Relaxed surfaces of Cd2Sn2Sb3N (C2)

Miller indices refer to the conventional cell with roughly a = 13.1 Å, b = 6.3 Å, c = 6.2 Å, beta = 116.1°. A slab's termination, or an adsorbate's site, needn't be the most stable one. Unless it was free, the lattice is the bulk crystal's, which may come from another functional.

A (110) slab (6 Cd, 3 N, 9 Sb and 6 Sn atoms), relaxed in r2SCAN+rVV10 with the first 10 atoms held:
24
Lattice="6.111 0 0 -2.8177 6.6869 0 0 0 29.8458" pbc="T T F"
Sb 0 2.023 11.569
Cd 4.297 4.016 12.733
Sb 0.024 6.138 12.961
Cd 1.814 1.873 13.873
N 3.056 3.618 14.57
Sn 1.818 5.305 14.936
Sb -0.024 0.875 15.759
Sn 4.293 2.978 16.173
Sb 0 4.97 17.112
Cd 1.003 0.276 18.277
Sb 0.494 3.133 6.889
Cd 4.546 1.655 7.814
Cd -0.551 5.296 8.436
N 3.067 0.659 9.035
Sn 1.709 2.331 9.34
Sb 3.304 4.583 10.099
Sn 4.335 0.005 10.676
Sb 2.924 2.354 18.532
Cd 1.547 4.608 19.566
N 2.939 6.351 19.959
Sn 4.792 1.459 20.501
Sn -1.66 5.493 21.179
Sb 0.599 3.11 21.836
Sb 2.56 1.069 22.336

A (100) slab (6 Cd, 3 N, 9 Sb and 6 Sn atoms), relaxed in r2SCAN+rVV10:
24
Lattice="6.111 0 0 0 6.278 0 0 0 32.0369" pbc="T T F"
Sb 4.555 4.056 7.606
Sn 2.185 2.435 8.515
Cd 3.984 6.212 9.02
Sb 0.196 4.16 9.909
N 3.162 1.496 10.212
Cd 1.772 0.126 11.332
Sn 4.447 2.575 11.445
Sb 2.894 4.375 12.954
Sb 0.042 1.249 13.192
Sn 4.628 5.747 14.699
Cd 1.084 3.251 14.808
Sb 2.818 1.213 16.018
N 5.873 4.618 16.018
Cd 4.552 3.251 17.229
Sn 1.007 5.747 17.338
Sb 5.594 1.249 18.845
Sb 2.742 4.375 19.083
Sn 1.189 2.575 20.592
Cd 3.863 0.126 20.705
N 2.473 1.496 21.825
Sb 5.44 4.16 22.128
Cd 1.651 6.212 23.017
Sn 3.45 2.435 23.522
Sb 1.08 4.056 24.431

A (11-2) slab (8 Cd, 4 N, 12 Sb and 8 Sn atoms), relaxed in r2SCAN+rVV10 with the first 13 atoms held:
32
Lattice="7.2564 0 0 0.5481 11.5796 0 0 0 24.8248" pbc="T T F"
Sb 6.698 2.322 10.738
Cd 4.068 1.447 10.996
Cd 5.772 8.416 10.958
Sb 1.057 9.789 11.481
Sn 6.727 5.005 11.562
Sb 2.106 5.643 12.243
Sn 0.906 0.815 12.582
N 2.941 1.305 12.941
Sb 4.53 8.925 13.434
Cd 3.056 3.439 13.654
Cd 1.9 8.05 13.692
Sb 5.598 4.812 14.177
Sn 4.011 0.028 14.257
Sn 6.158 0.194 7.256
Sb 2.375 7.343 7.729
N 1.316 11.46 7.98
Sb 3.868 3.128 8.614
Cd 1.477 1.814 8.73
Cd 7.25 6.683 8.827
Sn 2.334 9.961 8.937
Sb 5.018 10.616 9.388
Sn 3.63 5.692 9.78
N 5.665 6.274 10.222
Sb 6.655 0.72 15.015
Sn 5.988 7.465 15.337
Cd 0.226 3.361 15.565
N 0.788 7.902 15.682
Cd 1.228 10.057 16.037
Sn 2.306 6.681 16.455
Sb 2.623 3.946 16.663
Sb 3.657 11.01 17.003
Sb 4.37 8.301 17.609

A (001) slab (12 Cd, 6 N, 18 Sb and 12 Sn atoms), relaxed in r2SCAN+rVV10 with the first 22 atoms held:
48
Lattice="6.278 0 0 0 13.0846 0 0 0 30.9255" pbc="T T F"
Cd 6.273 0.755 11.59
Cd 3.134 7.297 11.59
Sb 4.309 2.632 12.705
Sb 1.17 9.174 12.705
Cd 6.273 4.509 13.82
Cd 3.134 11.051 13.82
Sb 4.33 6.495 14.01
Sb 1.191 13.037 14.01
Sn 2.545 2.226 14.913
Sn 5.684 8.768 14.913
N 1.429 3.948 15.463
N 4.568 10.49 15.463
Sn 2.545 5.67 16.012
Sn 5.684 12.212 16.012
Sb 4.33 1.401 16.915
Sb 1.191 7.944 16.915
Cd 6.273 3.387 17.106
Cd 3.134 9.929 17.106
Sb 4.309 5.264 18.22
Sb 1.17 11.806 18.22
Cd 3.134 0.599 19.335
Cd 6.273 7.141 19.335
Sb 4.022 1.476 7.157
Sb 3.52 4.166 8.141
Sb 1.037 10.713 8.15
Cd 6.203 1.757 8.65
Sn 5.716 6.405 8.921
Cd 3.001 9.028 8.942
Sn 2.644 12.98 9.256
N 4.579 8.004 9.959
N 1.468 1.467 10.094
Sn 5.82 9.704 10.442
Sn 2.52 3.273 10.579
Sb 0.939 5.46 11.282
Sb 4.296 11.902 11.318
Sb 1.157 2.537 19.608
Sb 4.078 8.978 19.643
Sn 5.659 11.165 20.347
Sn 2.681 4.734 20.483
N 4.607 12.972 20.831
N 1.44 6.434 20.966
Sn 5.783 1.458 21.669
Cd 6.14 5.411 21.984
Sn 2.577 8.034 22.004
Cd 3.064 12.681 22.276
Sb 4.176 3.725 22.776
Sb 0.381 10.272 22.785
Sb 0.883 12.962 23.769

A (112) slab (20 Cd, 10 N, 30 Sb and 20 Sn atoms), relaxed in r2SCAN+rVV10 with the first 30 atoms held:
80
Lattice="13.9641 0 0 3.1787 14.1603 0 0 0 25.8617" pbc="T T F"
Cd 5.063 2.136 10.889
Sn 8.416 5.146 10.928
Cd 6.652 9.217 10.889
Sn 10.005 12.226 10.928
Sn 9.499 1.72 11.329
Sb 13.091 6.85 11.263
Sn 11.089 8.801 11.329
Sb 14.68 13.931 11.263
Sb 14.353 3.007 11.772
Cd 11.794 4.446 11.798
Sb 15.943 10.087 11.772
Cd 13.383 11.526 11.798
Sb 3.203 6.234 12.297
Sb 4.792 13.314 12.297
N 4.315 2.186 13.013
N 5.905 9.267 13.013
Cd 13.382 0.62 13.18
Sn 2.771 3.63 13.219
Cd 14.971 7.7 13.18
Sn 4.361 10.71 13.219
Sn 3.854 0.204 13.62
Sb 7.446 5.334 13.554
Sn 5.444 7.284 13.62
Sb 9.035 12.414 13.554
Sb 8.708 1.491 14.063
Cd 6.149 2.929 14.089
Sb 10.298 8.571 14.063
Cd 7.738 10.01 14.089
Sb 11.522 4.718 14.588
Sb 13.112 11.798 14.588
Sb 14.357 13.317 6.375
Sb 14.39 10.513 6.929
Sb 13.223 2.513 7.395
Cd 12.284 13.935 7.974
Sb 3.609 1.343 8.594
Sn 2.753 10.863 8.612
Sn 15.945 14.119 8.636
N 3.49 12.717 8.72
Sn 15.06 6.789 8.862
Cd 12.628 10.627 8.936
Cd 11.256 3.399 9.02
Sb 6.541 4.055 9.14
N 2.062 5.019 9.106
Sn 1.445 3.06 9.152
Sb 7.887 11.262 9.249
Cd 5.571 13.069 9.514
Cd 4.126 5.151 9.714
Sb 7.317 0.66 9.825
Sb 8.899 7.814 9.765
Sb 3.598 8.514 9.926
N 9.985 3.681 10.736
N 11.561 10.776 10.779
N 14.24 7.754 15.293
Cd 10.891 13.353 15.349
N 12.623 0.64 15.364
Cd 9.343 6.222 15.445
Sn 12.743 9.216 15.526
Sn 11.101 2.124 15.563
Sb 1.636 3.973 15.829
Sb 3.394 10.889 15.917
Cd 0.655 1.365 16.018
Cd 2.255 8.32 16.027
Sn 15.311 12.829 15.989
Sn 13.563 5.954 16.307
Sb 3.229 0.198 16.409
Sb 4.87 7.337 16.42
Cd 4.152 4.685 16.716
Cd 5.953 11.68 16.695
Sb 5.976 2.653 17.004
Sb 7.855 9.742 17.059
N 8.518 5.921 17.451
N 10.345 13.206 17.539
Sn 8.35 3.934 17.594
Sn 10.223 11.143 17.606
Cd 12.326 14.026 18.166
Sb 10.495 2.314 18.343
Sn 5.513 0.147 18.381
Sn 7.186 7.166 18.41
Sb 12.644 9.883 18.35
Sb 14.35 12.132 18.653

A (210) slab (10 Cd, 5 N, 15 Sb and 10 Sn atoms), relaxed in r2SCAN+rVV10 with the first 16 atoms held:
40
Lattice="6.111 0 0 0.4756 17.2366 0 0 0 25.1507" pbc="T T F"
Sn 1.475 7.283 11.26
Sn 1.818 2.756 11.491
Sb 3.27 5.158 11.544
Sb 3.293 9.471 11.509
Sb 3.317 13.814 11.503
Cd 2.29 16.401 11.588
N 3.056 1.041 11.687
Cd 1.479 11.733 11.97
Sn 4.293 0.951 13.411
Sn 5.111 13.661 13.642
Sb 6.111 3.139 13.66
Sb 6.135 7.483 13.654
Cd 5.108 10.069 13.739
Sb 0.452 16.062 13.695
N 6.349 11.946 13.837
Cd 4.297 5.401 14.121
Sb 3.807 8.677 6.742
Sn 2.638 14.958 7.251
Sb 4.576 17.042 7.518
Cd 2.759 11.154 7.594
N 3.465 13.179 7.728
Cd 1.681 7.661 8.03
Sb 0.552 2.678 8.982
Sb 6.494 15.631 8.971
Sn 4.889 13.301 9.188
Sn 4.955 8.882 9.33
Sb 0.523 11.139 9.386
N 0.211 7.241 9.54
Cd 5.511 5.106 9.762
Cd 4.431 1.289 9.952
Cd 2.02 3.403 15.623
Sn 1.263 11.728 15.706
Cd 2.542 16.089 15.658
Sn 1.887 7.312 15.781
N 2.909 5.455 15.957
Sb 3.587 13.516 16.015
Sb 3.513 1.15 16.124
Sb 3.71 9.432 16.253
Sn 4.626 5.217 17.152
Sb 5.681 7.872 17.603

A (021) slab (8 Cd, 4 N, 12 Sb and 8 Sn atoms), relaxed in r2SCAN+rVV10 with the first 14 atoms held:
32
Lattice="7.4539 0 0 -0.5898 11.1395 0 0 0 24.801" pbc="T T F"
N 4.006 6.762 10.352
Sb 4.927 10.888 10.864
Cd 2.801 0.479 11.021
Sn 3.979 4.756 11.05
Sb 6.569 3.637 11.491
Sn 4.973 8.189 11.593
Sb 0.184 7.515 12.155
Cd 7.236 1.021 12.646
N 1.896 0.378 13.081
Sb 2.817 4.503 13.592
Cd 0.101 5.234 13.749
Sn 1.279 9.511 13.778
Sb 3.869 8.392 14.219
Sn 2.862 1.805 14.321
Sb 0.339 6.115 7.47
N 6.863 1.833 7.999
Cd 4.745 1.771 8.094
Sb 1.959 10.114 8.587
Sn 7.431 0.013 8.738
Sn 0.112 3.633 8.806
Cd 5.546 6.641 8.835
Sb 2.724 2.868 9.465
Cd 1.774 7.395 9.692
Sb 5.624 1.545 14.909
Cd 4.377 5.847 15.521
Cd 5.573 10.095 15.612
N 6.545 5.353 15.757
Sn 0.622 6.539 16.493
Sb 0.6 9.393 16.581
Sb 1.679 2.347 16.942
Sn 6.409 3.51 16.91
Sb 2.613 4.948 17.645

A (311) slab (10 Cd, 5 N, 15 Sb and 10 Sn atoms), relaxed in r2SCAN+rVV10 with the first 13 atoms held:
40
Lattice="8.7611 0 0 -3.9786 10.4215 0 0 0 26.8158" pbc="T T F"
Cd -1.081 9.376 11.431
Sn 5.006 5.801 12.045
Cd 1.45 5.858 11.958
Sb 5.288 3.022 12.152
Sb 0.774 3.166 12.183
Sn 2.996 1.943 13.359
Sb 3.276 10.097 13.4
N -0.919 10.246 13.502
Cd 7.396 2.563 13.912
Cd -2.812 9.467 14.439
Sn 0.744 9.41 14.526
Sb 1.025 6.63 14.633
Sb 5.273 6.775 14.664
Sb 1.502 4.94 7.183
Sn -1.319 4.637 8.258
Sb 2.864 3.093 8.731
N 7.544 2.716 8.937
Cd 2.593 6.448 9.119
Sb 0.999 9.356 9.429
Cd 5.773 1.642 9.532
Sb -3.097 9.441 9.481
Sn 0.487 1.847 9.634
Sb -1.268 6.454 10.738
Sn 3.323 8.907 10.914
N 3.34 6.765 11.158
Sn -1.28 5.428 15.788
Sb 2.854 3.204 15.957
N 7.465 3.32 16.016
Cd 3.144 6.079 16.236
Cd 5.5 2.54 16.832
Sn 0.313 2.567 17.183
Sb -3.593 10.119 17.169
Sb 1.441 10.165 17.246
Cd -1.078 9.631 18.005
N 3.522 6.592 18.412
Sb -1.254 6.477 18.48
Sn 5.01 5.123 18.741
Sn 3.365 8.674 18.966
Cd 1.821 5.534 19.085
Sb -0.259 3.993 19.667

A (310) slab (8 Cd, 4 N, 12 Sb and 8 Sn atoms), relaxed in r2SCAN+rVV10 with the first 13 atoms held:
32
Lattice="6.111 0 0 -2.8177 11.1149 0 0 0 27.3073" pbc="T T F"
Cd 1.814 4.67 11.315
Sb 2.841 2.115 11.732
Cd 1.003 0.163 12.593
Sb 0 8.97 12.579
Sn 4.293 6.775 12.758
Sb -0.024 4.745 13.447
Sn 4.636 2.379 13.86
N 5.873 0.734 14.384
Cd 1.814 9.989 14.65
Sb 2.841 7.434 15.067
Sb 2.818 3.174 15.913
Cd 1.003 5.482 15.928
Sn 1 0.979 16.093
Sn 2.51 3.121 7.524
Sb 0.439 7.716 8.015
N 3.074 1.294 8.171
Cd -0.402 10.36 8.386
Sb -0.028 3.845 9.063
Cd -1.513 6.301 9.428
Sn 4.564 1.516 9.594
Sb 3.375 10.427 10.105
Sn 1.744 8.16 10.46
N 3.052 6.556 11.044
Sb -0.015 10.015 16.873
Sn -1.487 7.563 17.27
N -0.383 5.805 17.717
Cd 4.314 4.026 18.103
Sb -0.119 1.843 18.63
Cd 2.003 10.356 18.824
Sn 1.147 5.814 19.135
Sb 3.049 7.879 19.654
Sb 1.991 3.324 19.975

A (201) slab (8 Cd, 4 N, 12 Sb and 8 Sn atoms), relaxed in r2SCAN+rVV10 with the first 13 atoms held:
32
Lattice="6.278 0 0 -3.139 10.7044 0 0 0 27.4659" pbc="T T F"
Sn -0.594 5.377 11.394
Sb 4.33 2.963 11.791
Cd -0.005 1.163 12.651
Cd 3.134 7.502 12.674
Sb 1.17 9.685 12.663
Sb 1.191 5.702 13.534
Sn 2.545 3.288 13.932
N 1.429 1.529 14.348
Sn -0.594 10.474 14.764
Sb -1.948 8.061 15.162
Cd -0.005 1.895 16.045
Sb 4.309 4.078 16.033
Cd -0.005 6.261 16.022
Sn 4.894 4.148 7.566
N 4.416 2.217 7.924
Sb 1.029 8.551 8.076
Sn 5.147 0.464 8.559
Sb 1.079 4.824 9.098
Cd 2.766 2.606 9.449
Cd 2.892 7.064 9.513
Sb 1.145 0.48 10.15
Sn -0.484 8.839 10.504
N -1.7 7.153 10.928
Sb 4.212 0.097 17
Sn 2.459 8.348 17.313
N 1.503 6.483 17.595
Sn 2.7 4.808 18.233
Sb 0.714 2.856 18.722
Cd 1.955 0.308 18.783
Cd -0.01 6.364 19.107
Sb 3.372 8.971 19.875
Sb 3.999 6.212 20.467
